Relaxed structures: Cu3Au(111) on CaMoO4(001) (scheelite structure)

The metal film is strained to fit the substrate, and the learned potential PET-MAD placed it. DFT then relaxed the substrate's upper half and the film's two nearest planes, with the rest of the film rigid.

The interface (24 Au, 20 Ca, 72 Cu, 20 Mo and 80 O atoms), relaxed in r2SCAN+rVV10:
216
Lattice="5.202 0 0 0 26.01 0 0 0 30.313" pbc="T T F"
O 4.338 1.443 5.5
O 0.867 3.76 5.501
O 4.338 6.645 5.5
O 0.867 8.961 5.501
O 4.338 11.847 5.5
O 0.867 14.164 5.501
O 4.338 17.049 5.5
O 0.867 19.366 5.501
O 4.338 22.251 5.5
O 0.867 24.567 5.501
Ca 2.603 0 6.517
Mo 0.002 2.601 6.484
Ca 2.603 5.202 6.517
Mo 0.002 7.803 6.484
Ca 2.603 10.404 6.517
Mo 0.002 13.005 6.484
Ca 2.603 15.606 6.517
Mo 0.002 18.207 6.484
Ca 2.603 20.808 6.517
Mo 0.002 23.409 6.484
O 1.293 1.713 7.385
O 3.912 3.489 7.385
O 1.293 6.915 7.385
O 3.912 8.691 7.385
O 1.293 12.117 7.385
O 3.912 13.893 7.385
O 1.293 17.319 7.385
O 3.912 19.095 7.385
O 1.293 22.52 7.385
O 3.912 24.297 7.385
O 3.952 0.84 8.303
O 1.252 4.361 8.304
O 3.952 6.042 8.303
O 1.252 9.563 8.304
O 3.952 11.244 8.303
O 1.252 14.765 8.304
O 3.952 16.446 8.303
O 1.252 19.967 8.304
O 3.952 21.648 8.303
O 1.252 25.169 8.304
Ca 2.602 2.601 9.239
Ca 2.602 7.803 9.239
Ca 2.602 13.005 9.239
Ca 2.602 18.207 9.239
Ca 2.602 23.409 9.239
Mo 0.001 -0.001 9.254
Mo 0.001 5.202 9.254
Mo 0.001 10.403 9.254
Mo 0.001 15.606 9.254
Mo 0.001 20.808 9.254
O 0.794 1.262 10.218
O 4.408 3.94 10.218
O 0.794 6.464 10.218
O 4.408 9.142 10.218
O 0.794 11.666 10.218
O 4.408 14.344 10.218
O 0.794 16.868 10.218
O 4.408 19.546 10.218
O 0.794 22.07 10.218
O 4.408 24.748 10.218
O 3.407 1.251 11.117
O 1.803 3.968 11.117
O 3.415 6.439 11.106
O 1.808 9.183 11.136
O 3.411 11.623 11.123
O 1.783 19.579 11.122
O 3.393 22.029 11.131
O 1.792 24.763 11.113
O 1.799 14.368 11.15
O 3.387 16.849 11.159
Mo 2.597 0.003 12.081
Ca 0.012 2.609 12.086
Mo 2.613 5.206 12.092
Ca 0.016 7.814 12.078
Mo 2.615 10.405 12.132
Ca 0.009 13.007 12.091
Mo 2.588 15.608 12.138
Ca 5.167 18.201 12.099
Mo 2.575 20.807 12.121
Ca 5.185 23.407 12.083
O 1.38 6.082 13.034
O 3.836 25.175 13.043
O 1.374 0.858 13.052
O 3.847 4.346 13.056
O 3.847 9.52 13.084
O 1.381 11.296 13.067
O 3.836 14.754 13.08
O 1.342 16.459 13.095
O 3.792 19.916 13.077
O 1.334 21.677 13.07
O 1.316 3.509 13.91
O 3.94 6.907 13.895
O 1.335 8.752 13.902
O 3.922 12.079 13.857
O 1.227 19.113 13.875
O 3.859 22.477 13.884
O 1.258 24.293 13.928
O 3.958 1.771 13.963
O 1.3 13.877 13.999
O 3.853 17.323 14.033
Mo 2.64 7.828 14.742
Mo 2.638 2.666 14.801
Mo 2.639 12.948 14.781
Mo 2.498 18.236 14.805
Mo 2.565 23.375 14.762
Ca 0.007 0.029 14.885
Ca 0.021 5.217 14.872
Ca 0.019 10.412 14.914
Ca 5.181 15.591 14.929
Ca 5.149 20.789 14.908
O 1.758 6.671 15.714
O 3.455 24.536 15.723
O 1.825 1.475 15.795
O 3.402 3.878 15.84
O 1.9 11.742 15.824
O 3.539 14.051 15.813
O 3.225 19.454 15.846
O 1.741 22.227 15.836
O 3.493 8.912 15.856
O 1.59 17.152 15.867
Cu 3.804 8.886 18.029
Cu 1.292 21.924 17.977
Au 5.124 2.367 18.138
Cu 3.825 4.531 18.071
Au 5.104 11.056 18.131
Cu 1.269 17.56 18.093
Au 0.022 19.75 18.123
Cu 2.624 19.725 18.11
Au 2.512 6.694 18.241
Cu 2.5 11.066 18.153
Cu 3.874 13.253 18.199
Au 2.543 15.394 18.21
Cu 1.247 0.216 18.256
Cu 3.833 0.234 18.275
Cu 2.519 2.331 18.295
Cu 1.153 4.551 18.275
Cu 5.106 6.67 18.279
Cu 1.237 8.909 18.274
Cu 1.167 13.262 18.275
Cu 5.146 15.383 18.314
Cu 3.864 17.576 18.289
Cu 3.969 21.933 18.284
Au 2.572 24.076 18.276
Cu 5.177 24.059 18.273
Cu 1.285 19.036 20.34
Cu 1.223 1.72 20.417
Cu 3.843 1.718 20.412
Au 2.537 3.886 20.398
Cu 5.122 3.877 20.388
Cu 3.827 6.04 20.409
Cu 1.228 6.055 20.439
Cu 2.524 8.225 20.382
Au 5.107 8.223 20.401
Cu 1.22 10.389 20.395
Cu 3.807 10.37 20.352
Au 2.539 12.541 20.39
Cu 5.129 12.537 20.406
Cu 1.257 14.716 20.432
Cu 3.845 14.716 20.426
Cu 2.561 16.888 20.395
Au 5.174 16.898 20.43
Cu 3.865 19.063 20.384
Au 2.542 21.21 20.353
Cu 5.166 21.199 20.402
Cu 1.237 23.363 20.407
Cu 3.846 23.374 20.439
Au 5.14 25.548 20.447
Cu 2.536 25.563 20.429
Au 2.54 1.016 22.59
Cu 5.141 1.016 22.59
Cu 1.239 3.183 22.59
Cu 3.84 3.183 22.59
Cu 2.54 5.351 22.59
Au 5.141 5.351 22.59
Cu 1.239 7.518 22.59
Cu 3.84 7.518 22.59
Au 2.54 9.686 22.59
Cu 5.141 9.686 22.59
Cu 1.239 11.853 22.59
Cu 3.84 11.853 22.59
Cu 2.54 14.021 22.59
Au 5.141 14.021 22.59
Cu 1.239 16.188 22.59
Cu 3.84 16.188 22.59
Au 2.54 18.356 22.59
Cu 5.141 18.356 22.59
Cu 1.239 20.523 22.59
Cu 3.84 20.523 22.59
Cu 2.54 22.691 22.59
Au 5.141 22.691 22.59
Cu 1.239 24.858 22.59
Cu 3.84 24.858 22.59
Cu 1.239 0.293 24.735
Cu 3.84 0.293 24.735
Cu 2.54 2.461 24.735
Au 5.141 2.461 24.735
Cu 1.239 4.628 24.735
Cu 3.84 4.628 24.735
Au 2.54 6.796 24.735
Cu 5.141 6.796 24.735
Cu 1.239 8.963 24.735
Cu 3.84 8.963 24.735
Cu 2.54 11.131 24.735
Au 5.141 11.131 24.735
Cu 1.239 13.298 24.735
Cu 3.84 13.298 24.735
Au 2.54 15.466 24.735
Cu 5.141 15.466 24.735
Cu 1.239 17.633 24.735
Cu 3.84 17.633 24.735
Cu 2.54 19.801 24.735
Au 5.141 19.801 24.735
Cu 1.239 21.968 24.735
Cu 3.84 21.968 24.735
Au 2.54 24.136 24.735
Cu 5.141 24.136 24.735

The substrate's slab alone (20 Ca, 20 Mo and 80 O atoms), relaxed in r2SCAN+rVV10:
120
Lattice="5.202 0 0 0 26.01 0 0 0 30.313" pbc="T T F"
O 4.338 1.443 5.5
O 0.867 3.76 5.501
O 4.338 6.645 5.5
O 0.867 8.961 5.501
O 4.338 11.847 5.5
O 0.867 14.164 5.501
O 4.338 17.049 5.5
O 0.867 19.366 5.501
O 4.338 22.251 5.5
O 0.867 24.567 5.501
Ca 2.603 0 6.517
Mo 0.002 2.601 6.484
Ca 2.603 5.202 6.517
Mo 0.002 7.803 6.484
Ca 2.603 10.404 6.517
Mo 0.002 13.005 6.484
Ca 2.603 15.606 6.517
Mo 0.002 18.207 6.484
Ca 2.603 20.808 6.517
Mo 0.002 23.409 6.484
O 1.293 1.713 7.385
O 3.912 3.489 7.385
O 1.293 6.915 7.385
O 3.912 8.691 7.385
O 1.293 12.117 7.385
O 3.912 13.893 7.385
O 1.293 17.319 7.385
O 3.912 19.095 7.385
O 1.293 22.52 7.385
O 3.912 24.297 7.385
O 3.952 0.84 8.303
O 1.252 4.361 8.304
O 3.952 6.042 8.303
O 1.252 9.563 8.304
O 3.952 11.244 8.303
O 1.252 14.765 8.304
O 3.952 16.446 8.303
O 1.252 19.967 8.304
O 3.952 21.648 8.303
O 1.252 25.169 8.304
Ca 2.602 2.601 9.239
Ca 2.602 7.803 9.239
Ca 2.602 13.005 9.239
Ca 2.602 18.207 9.239
Ca 2.602 23.409 9.239
Mo 0.001 -0.001 9.254
Mo 0.001 5.202 9.254
Mo 0.001 10.403 9.254
Mo 0.001 15.606 9.254
Mo 0.001 20.808 9.254
O 0.794 1.262 10.218
O 4.408 3.94 10.218
O 0.794 6.464 10.218
O 4.408 9.142 10.218
O 0.794 11.666 10.218
O 4.408 14.344 10.218
O 0.794 16.868 10.218
O 4.408 19.546 10.218
O 0.794 22.07 10.218
O 4.408 24.748 10.218
O 3.402 1.24 11.126
O 1.799 3.962 11.125
O 3.402 6.442 11.126
O 1.799 9.164 11.125
O 3.402 11.645 11.126
O 1.799 14.366 11.125
O 3.402 16.846 11.126
O 1.799 19.568 11.125
O 3.402 22.049 11.126
O 1.799 24.77 11.125
Mo 2.602 -0.001 12.104
Ca 0.001 2.601 12.098
Mo 2.602 5.202 12.104
Ca 0.001 7.803 12.098
Mo 2.602 10.403 12.104
Ca 0.001 13.005 12.098
Mo 2.602 15.606 12.104
Ca 0.001 18.207 12.098
Mo 2.602 20.808 12.104
Ca 0.001 23.409 12.098
O 1.349 0.854 13.045
O 3.854 4.347 13.044
O 1.349 6.056 13.045
O 3.854 9.549 13.044
O 1.349 11.258 13.045
O 3.854 14.751 13.044
O 1.349 16.46 13.045
O 3.854 19.953 13.044
O 1.349 21.662 13.045
O 3.854 25.155 13.044
O 3.889 1.703 13.953
O 1.316 3.498 13.951
O 3.889 6.905 13.953
O 1.316 8.7 13.951
O 3.889 12.107 13.953
O 1.316 13.902 13.951
O 3.889 17.309 13.953
O 1.316 19.105 13.951
O 3.889 22.511 13.953
O 1.316 24.306 13.951
Ca 0.001 0 14.825
Ca 0.001 5.202 14.825
Ca 0.001 10.404 14.825
Ca 0.001 15.606 14.825
Ca 0.001 20.808 14.825
Mo 2.602 2.601 14.852
Mo 2.602 7.803 14.851
Mo 2.602 13.005 14.851
Mo 2.602 18.207 14.852
Mo 2.602 23.409 14.851
O 1.731 1.451 15.838
O 3.472 3.753 15.838
O 1.731 6.653 15.838
O 3.472 8.955 15.838
O 1.731 11.855 15.838
O 3.472 14.157 15.838
O 1.731 17.057 15.838
O 3.472 19.359 15.838
O 1.731 22.259 15.838
O 3.472 24.561 15.838

The strained film alone (24 Au and 72 Cu atoms), relaxed in r2SCAN+rVV10:
96
Lattice="5.202 0 0 0 26.01 0 0 0 30.313" pbc="T T F"
Au 5.185 2.326 17.929
Au 2.584 6.661 17.929
Au 5.185 10.996 17.929
Au 2.584 15.331 17.929
Au 5.185 19.666 17.929
Au 2.584 24.001 17.929
Cu 1.314 0.175 18.037
Cu 3.854 0.175 18.037
Cu 2.584 2.31 18.037
Cu 1.253 4.51 18.037
Cu 3.915 4.51 18.037
Cu 5.185 6.646 18.037
Cu 1.314 8.845 18.037
Cu 3.854 8.845 18.037
Cu 2.584 10.98 18.037
Cu 1.253 13.18 18.037
Cu 3.915 13.18 18.037
Cu 5.185 15.315 18.037
Cu 1.314 17.516 18.037
Cu 3.854 17.515 18.037
Cu 2.584 19.65 18.037
Cu 1.253 21.85 18.037
Cu 3.915 21.85 18.037
Cu 5.185 23.985 18.037
Cu 1.279 1.637 20.188
Cu 3.89 1.638 20.188
Au 2.585 3.803 20.214
Cu 5.186 3.797 20.193
Cu 1.289 5.973 20.188
Cu 3.88 5.973 20.188
Cu 2.585 8.132 20.193
Au 5.186 8.138 20.214
Cu 1.279 10.308 20.188
Cu 3.89 10.308 20.188
Au 2.585 12.473 20.214
Cu 5.186 12.467 20.193
Cu 1.289 14.643 20.188
Cu 3.88 14.643 20.188
Cu 2.585 16.802 20.193
Au 5.186 16.808 20.214
Cu 1.279 18.977 20.188
Cu 3.89 18.978 20.188
Au 2.585 21.143 20.214
Cu 5.186 21.137 20.193
Cu 1.289 23.313 20.188
Cu 3.88 23.312 20.188
Cu 2.585 25.472 20.193
Au 5.186 25.478 20.214
Au 2.587 0.946 22.379
Cu 5.188 0.946 22.379
Cu 1.286 3.114 22.379
Cu 3.887 3.114 22.379
Cu 2.587 5.282 22.379
Au 5.188 5.282 22.379
Cu 1.286 7.449 22.379
Cu 3.887 7.449 22.379
Au 2.587 9.616 22.379
Cu 5.188 9.616 22.379
Cu 1.286 11.784 22.379
Cu 3.887 11.784 22.379
Cu 2.587 13.951 22.379
Au 5.188 13.951 22.379
Cu 1.286 16.119 22.379
Cu 3.887 16.119 22.379
Au 2.587 18.287 22.379
Cu 5.188 18.287 22.379
Cu 1.286 20.454 22.379
Cu 3.887 20.454 22.379
Cu 2.587 22.622 22.379
Au 5.188 22.622 22.379
Cu 1.286 24.789 22.379
Cu 3.887 24.789 22.379
Cu 1.286 0.224 24.524
Cu 3.887 0.224 24.524
Cu 2.587 2.391 24.524
Au 5.188 2.391 24.524
Cu 1.286 4.559 24.524
Cu 3.887 4.559 24.524
Au 2.587 6.727 24.524
Cu 5.188 6.727 24.524
Cu 1.286 8.894 24.524
Cu 3.887 8.894 24.524
Cu 2.587 11.061 24.524
Au 5.188 11.061 24.524
Cu 1.286 13.229 24.524
Cu 3.887 13.229 24.524
Au 2.587 15.396 24.524
Cu 5.188 15.396 24.524
Cu 1.286 17.564 24.524
Cu 3.887 17.564 24.524
Cu 2.587 19.732 24.524
Au 5.188 19.732 24.524
Cu 1.286 21.899 24.524
Cu 3.887 21.899 24.524
Au 2.587 24.067 24.524
Cu 5.188 24.067 24.524
